Relaxed structures: R-3m Al4C3(0001) on P4/nmm ThOTe(001)

9 cells of Al4C3(0001) on 5 of ThOTe(001), with [10-10] along [110]; the film is strained by +1.3% and −2.5% in the plane and +0.3% along its normal. The learned potential PET-MAD placed the film on the substrate, for up to three pairs of terminations. DFT then relaxed up to 6 Å on each side of the interface, with the rest of the substrate held and the rest of the film rigid, and the same atoms of each slab alone.

The interface (108 Al, 81 C, 30 O, 30 Te and 30 Th atoms), relaxed in r2SCAN+rVV10:
279
Lattice="4.1307 4.1307 0 -12.3922 8.2614 0 0 0 60.48" pbc="T T F"
Te -2.068 4.131 6.773
Te 2.063 4.131 6.773
Te -10.329 8.262 6.773
Te -6.199 8.262 6.773
Te -2.068 8.262 6.773
Th -0.004 2.065 8.324
Th -8.265 6.196 8.324
Th -4.134 6.196 8.324
Th -0.004 6.196 8.324
Th -8.265 10.326 8.324
O -2.066 2.066 9.567
O 2.065 2.066 9.567
O -4.131 4.13 9.565
O 0 4.13 9.565
O 4.131 4.13 9.565
O -6.197 6.196 9.567
O -2.066 6.196 9.567
O -8.261 8.261 9.565
O -4.131 8.261 9.565
O -6.196 10.327 9.567
Th -2.068 4.132 10.834
Th 2.063 4.132 10.834
Th -10.329 8.262 10.834
Th -6.199 8.262 10.834
Th -2.068 8.262 10.834
Te 0 2.065 12.302
Te -8.261 6.196 12.302
Te -4.131 6.196 12.302
Te 0 6.196 12.302
Te -8.261 10.327 12.302
Te -6.196 4.131 14.43
Te -2.065 4.131 14.43
Te 2.065 4.131 14.43
Te -10.327 8.261 14.43
Te -6.196 8.261 14.43
Th 0 2.065 15.918
Th -8.261 6.196 15.918
Th -4.131 6.196 15.918
Th 0 6.196 15.918
Th -8.261 10.327 15.918
O 0 0 17.199
O -2.065 2.065 17.199
O 2.065 2.065 17.199
O -4.131 4.131 17.199
O 0 4.131 17.199
O -6.196 6.196 17.199
O -2.065 6.196 17.199
O -8.261 8.261 17.199
O -4.131 8.261 17.199
O -6.196 10.327 17.199
Th -6.196 4.131 18.48
Th -2.065 4.131 18.48
Th 2.065 4.131 18.48
Th -10.327 8.261 18.48
Th -6.196 8.261 18.48
Te 0 2.065 19.968
Te -8.261 6.196 19.968
Te -4.131 6.196 19.968
Te 0 6.196 19.968
Te -8.261 10.327 19.968
Te -6.196 4.131 22.096
Te -2.065 4.131 22.096
Te 2.065 4.131 22.096
Te -10.327 8.261 22.096
Te -6.196 8.261 22.096
Th 0 2.066 23.519
Th -8.259 6.196 23.527
Th -4.131 6.196 23.517
Th 0 6.198 23.53
Th -8.262 10.328 23.521
O 0 0.001 24.825
O -2.058 2.067 24.83
O 2.065 2.065 24.826
O -4.129 4.139 24.825
O 0.001 4.128 24.838
O -6.19 6.197 24.823
O -2.07 6.196 24.834
O -8.259 8.266 24.832
O -4.131 8.257 24.832
O -6.197 10.328 24.835
Th -6.195 4.133 26.061
Th -2.066 4.133 26.052
Th 2.069 4.131 26.06
Th -10.328 8.266 26.052
Th -6.193 8.261 26.051
Te 0.008 2.049 27.661
Te -8.238 6.198 27.656
Te -4.145 6.187 27.66
Te 0.009 6.22 27.655
Te -8.275 10.34 27.66
Al 0.276 1.581 30.685
Al -7.531 5.254 30.736
Al -4.304 6.16 30.672
Al -8.884 10.74 30.695
Al -2.018 3.858 30.821
Al 1.193 4.785 30.794
Al -1.084 7.068 30.755
Al -9.815 7.529 30.811
Al -6.609 8.45 30.82
C 1.647 2.923 31.007
C -3.875 4.302 31.038
C -6.161 6.591 31.031
C -2.947 7.52 31
C -11.675 7.981 31.015
C -1.581 1.999 31.054
C -0.668 5.207 31.071
C -8.466 8.882 31.061
C -5.258 9.799 31.071
Al 1.659 2.927 32.949
Al -2.941 7.528 32.945
Al -1.553 2.012 32.982
Al -3.866 4.325 32.97
Al -0.647 5.232 32.996
Al -6.141 6.598 32.965
Al -11.672 7.994 32.954
Al -8.452 8.912 32.987
Al -5.231 9.816 32.995
C 0.259 1.542 33.976
C -2.041 3.836 33.985
C 1.176 4.75 33.981
C -7.543 5.21 33.978
C -4.332 6.134 33.976
C -1.125 7.052 33.978
C -9.846 7.51 33.982
C -6.628 8.423 33.985
C -8.924 10.724 33.977
Al -3.425 2.453 34.965
Al -0.21 3.361 34.966
Al 2.99 4.272 34.966
Al -5.734 4.732 34.966
Al -2.518 5.662 34.966
Al -8.012 7.039 34.965
Al -4.805 7.946 34.966
Al -10.324 9.327 34.966
Al -7.102 10.256 34.966
C -3.42 2.456 36.881
C -0.207 3.374 36.881
C 3.006 4.292 36.881
C -5.715 4.751 36.881
C -2.502 5.669 36.881
C -8.01 7.046 36.881
C -4.797 7.964 36.881
C -10.304 9.341 36.881
C -7.092 10.259 36.881
Al 0.23 1.516 37.223
Al -2.064 3.811 37.223
Al 1.148 4.729 37.223
Al -7.572 5.188 37.223
Al -4.359 6.106 37.223
Al -1.147 7.024 37.223
Al -9.867 7.483 37.223
Al -6.654 8.401 37.223
Al -8.949 10.696 37.223
Al -3.414 2.459 39.043
Al -0.202 3.377 39.043
Al 3.011 4.295 39.043
Al -5.709 4.754 39.043
Al -2.496 5.672 39.043
Al -8.004 7.049 39.043
Al -4.791 7.967 39.043
Al -10.299 9.344 39.043
Al -7.086 10.262 39.043
C 0.235 1.52 39.385
C -2.059 3.815 39.385
C 1.153 4.733 39.385
C -7.567 5.192 39.385
C -4.354 6.11 39.385
C -1.141 7.027 39.385
C -9.862 7.487 39.385
C -6.649 8.404 39.385
C -8.944 10.699 39.385
Al 0.254 1.54 41.298
Al -2.041 3.835 41.298
Al 1.172 4.753 41.298
Al -7.548 5.212 41.298
Al -4.336 6.13 41.298
Al -1.123 7.048 41.298
Al -9.843 7.507 41.298
Al -6.63 8.425 41.298
Al -8.925 10.719 41.298
C -3.427 2.447 42.294
C -0.214 3.365 42.294
C 2.999 4.283 42.294
C -5.722 4.742 42.294
C -2.509 5.66 42.294
C -8.016 7.037 42.294
C -4.804 7.954 42.294
C -10.311 9.331 42.294
C -7.098 10.249 42.294
Al -1.6 1.977 43.289
Al 1.612 2.895 43.289
Al -3.895 4.272 43.289
Al -0.682 5.19 43.289
Al -6.19 6.567 43.289
Al -2.977 7.485 43.289
Al -11.698 7.944 43.289
Al -8.485 8.862 43.289
Al -5.272 9.78 43.289
C -1.584 1.997 45.203
C 1.629 2.915 45.203
C -3.879 4.292 45.203
C -0.666 5.21 45.203
C -6.174 6.587 45.203
C -2.961 7.505 45.203
C -11.681 7.964 45.203
C -8.469 8.882 45.203
C -5.256 9.8 45.203
Al -3.441 2.434 45.544
Al -0.229 3.352 45.544
Al 2.984 4.27 45.544
Al -5.736 4.729 45.544
Al -2.523 5.647 45.544
Al -8.031 7.024 45.544
Al -4.818 7.942 45.544
Al -10.326 9.319 45.544
Al -7.113 10.237 45.544
Al -1.579 2 47.365
Al 1.634 2.918 47.365
Al -3.873 4.295 47.365
Al -0.661 5.213 47.365
Al -6.168 6.59 47.365
Al -2.955 7.508 47.365
Al -11.676 7.967 47.365
Al -8.463 8.885 47.365
Al -5.25 9.803 47.365
C -3.436 2.438 47.706
C -0.224 3.356 47.706
C 2.989 4.274 47.706
C -5.731 4.733 47.706
C -2.518 5.651 47.706
C -8.026 7.028 47.706
C -4.813 7.945 47.706
C -10.321 9.322 47.706
C -7.108 10.24 47.706
Al -3.427 2.444 49.615
Al -0.214 3.362 49.615
Al 2.999 4.28 49.615
Al -5.721 4.739 49.615
Al -2.509 5.657 49.615
Al -8.016 7.033 49.615
Al -4.803 7.951 49.615
Al -10.311 9.328 49.615
Al -7.098 10.246 49.615
C -1.604 1.972 50.598
C 1.609 2.89 50.598
C -3.898 4.267 50.598
C -0.686 5.185 50.598
C -6.193 6.562 50.598
C -2.981 7.479 50.598
C -11.701 7.938 50.598
C -8.488 8.856 50.598
C -5.275 9.774 50.598
Al 0.219 1.498 51.61
Al -2.075 3.793 51.61
Al 1.137 4.711 51.61
Al -7.583 5.17 51.61
Al -4.37 6.088 51.61
Al -1.157 7.006 51.61
Al -9.878 7.465 51.61
Al -6.665 8.383 51.61
Al -8.96 10.678 51.61
C 0.225 1.509 53.551
C -2.07 3.804 53.551
C 1.143 4.722 53.551
C -7.578 5.181 53.551
C -4.365 6.099 53.551
C -1.152 7.016 53.551
C -9.872 7.475 53.551
C -6.66 8.393 53.551
C -8.954 10.688 53.551
Al -1.632 1.947 53.799
Al 1.581 2.865 53.799
Al -3.927 4.242 53.799
Al -0.714 5.16 53.799
Al -6.221 6.537 53.799
Al -3.009 7.455 53.799
Al -11.729 7.913 53.799
Al -8.516 8.831 53.799
Al -5.304 9.749 53.799

The strained slab of R-3m Al4C3(0001) alone (108 Al and 81 C atoms), relaxed in r2SCAN+rVV10:
189
Lattice="4.1307 4.1307 0 -12.3922 8.2614 0 0 0 38.4" pbc="T T F"
Al 0.282 1.571 7.709
Al -2.013 3.866 7.709
Al 1.2 4.784 7.709
Al -7.521 5.243 7.709
Al -4.308 6.161 7.709
Al -1.095 7.079 7.709
Al -9.815 7.538 7.709
Al -6.603 8.456 7.709
Al -8.898 10.751 7.709
C -1.574 2.011 7.941
C 1.639 2.928 7.941
C -3.869 4.305 7.941
C -0.655 5.224 7.941
C -6.163 6.6 7.941
C -2.951 7.518 7.941
C -11.671 7.977 7.941
C -8.458 8.895 7.941
C -5.246 9.813 7.941
Al -1.56 2.026 9.877
Al 1.653 2.943 9.877
Al -3.854 4.32 9.877
Al -0.642 5.238 9.877
Al -6.149 6.615 9.877
Al -2.936 7.533 9.877
Al -11.657 7.992 9.877
Al -8.444 8.91 9.877
Al -5.231 9.828 9.877
C 0.26 1.551 10.88
C -2.035 3.845 10.88
C 1.178 4.763 10.88
C -7.542 5.222 10.88
C -4.329 6.14 10.88
C -1.117 7.058 10.88
C -9.837 7.517 10.88
C -6.624 8.435 10.88
C -8.919 10.73 10.88
Al -3.428 2.452 11.874
Al -0.216 3.37 11.874
Al 2.997 4.288 11.874
Al -5.723 4.747 11.874
Al -2.51 5.665 11.874
Al -8.018 7.042 11.874
Al -4.805 7.96 11.874
Al -10.313 9.337 11.874
Al -7.1 10.255 11.874
C -3.417 2.466 13.787
C -0.204 3.384 13.787
C 3.008 4.302 13.787
C -5.712 4.761 13.787
C -2.499 5.679 13.787
C -8.007 7.056 13.787
C -4.794 7.973 13.787
C -10.302 9.35 13.787
C -7.089 10.268 13.787
Al 0.233 1.526 14.128
Al -2.062 3.821 14.128
Al 1.151 4.739 14.128
Al -7.569 5.197 14.128
Al -4.357 6.115 14.128
Al -1.144 7.033 14.128
Al -9.864 7.492 14.128
Al -6.651 8.41 14.128
Al -8.946 10.705 14.128
Al -3.412 2.469 15.949
Al -0.199 3.387 15.949
Al 3.014 4.305 15.949
Al -5.707 4.764 15.949
Al -2.494 5.682 15.949
Al -8.001 7.059 15.949
Al -4.789 7.976 15.949
Al -10.296 9.353 15.949
Al -7.083 10.271 15.949
C 0.238 1.53 16.29
C -2.057 3.824 16.29
C 1.156 4.742 16.29
C -7.564 5.201 16.29
C -4.352 6.119 16.29
C -1.139 7.037 16.29
C -9.859 7.496 16.29
C -6.646 8.414 16.29
C -8.941 10.709 16.29
Al 0.257 1.55 18.203
Al -2.038 3.845 18.203
Al 1.175 4.762 18.203
Al -7.546 5.221 18.203
Al -4.333 6.139 18.203
Al -1.12 7.057 18.203
Al -9.841 7.516 18.203
Al -6.628 8.434 18.203
Al -8.923 10.729 18.203
C -3.424 2.456 19.199
C -0.211 3.374 19.199
C 3.002 4.292 19.199
C -5.719 4.751 19.199
C -2.506 5.669 19.199
C -8.014 7.046 19.199
C -4.801 7.964 19.199
C -10.309 9.341 19.199
C -7.096 10.259 19.199
Al -1.598 1.987 20.195
Al 1.615 2.905 20.195
Al -3.892 4.282 20.195
Al -0.68 5.2 20.195
Al -6.187 6.577 20.195
Al -2.974 7.495 20.195
Al -11.695 7.954 20.195
Al -8.482 8.872 20.195
Al -5.269 9.789 20.195
C -1.581 2.007 22.108
C 1.631 2.925 22.108
C -3.876 4.302 22.108
C -0.664 5.22 22.108
C -6.171 6.596 22.108
C -2.958 7.514 22.108
C -11.679 7.973 22.108
C -8.466 8.891 22.108
C -5.253 9.809 22.108
Al -3.439 2.444 22.449
Al -0.226 3.362 22.449
Al 2.987 4.28 22.449
Al -5.734 4.739 22.449
Al -2.521 5.657 22.449
Al -8.028 7.033 22.449
Al -4.816 7.951 22.449
Al -10.323 9.328 22.449
Al -7.11 10.246 22.449
Al -1.576 2.01 24.27
Al 1.637 2.928 24.27
Al -3.871 4.305 24.27
Al -0.658 5.223 24.27
Al -6.166 6.6 24.27
Al -2.953 7.518 24.27
Al -11.673 7.977 24.27
Al -8.46 8.895 24.27
Al -5.248 9.812 24.27
C -3.434 2.447 24.611
C -0.221 3.365 24.611
C 2.992 4.283 24.611
C -5.729 4.742 24.611
C -2.516 5.66 24.611
C -8.023 7.037 24.611
C -4.811 7.955 24.611
C -10.318 9.332 24.611
C -7.105 10.25 24.611
Al -3.424 2.453 26.521
Al -0.211 3.371 26.521
Al 3.002 4.289 26.521
Al -5.719 4.748 26.521
Al -2.506 5.666 26.521
Al -8.014 7.043 26.521
Al -4.801 7.961 26.521
Al -10.308 9.338 26.521
Al -7.096 10.256 26.521
C -1.601 1.981 27.503
C 1.612 2.899 27.503
C -3.896 4.276 27.503
C -0.683 5.194 27.503
C -6.191 6.571 27.503
C -2.978 7.489 27.503
C -11.698 7.948 27.503
C -8.486 8.866 27.503
C -5.273 9.784 27.503
Al 0.222 1.508 28.515
Al -2.073 3.803 28.515
Al 1.14 4.721 28.515
Al -7.58 5.179 28.515
Al -4.368 6.097 28.515
Al -1.155 7.015 28.515
Al -9.875 7.474 28.515
Al -6.662 8.392 28.515
Al -8.957 10.687 28.515
C 0.228 1.518 30.456
C -2.067 3.813 30.456
C 1.146 4.731 30.456
C -7.575 5.19 30.456
C -4.362 6.108 30.456
C -1.149 7.026 30.456
C -9.87 7.485 30.456
C -6.657 8.403 30.456
C -8.952 10.698 30.456
Al -1.629 1.956 30.704
Al 1.584 2.874 30.704
Al -3.924 4.251 30.704
Al -0.711 5.169 30.704
Al -6.219 6.546 30.704
Al -3.006 7.464 30.704
Al -11.726 7.923 30.704
Al -8.514 8.841 30.704
Al -5.301 9.759 30.704
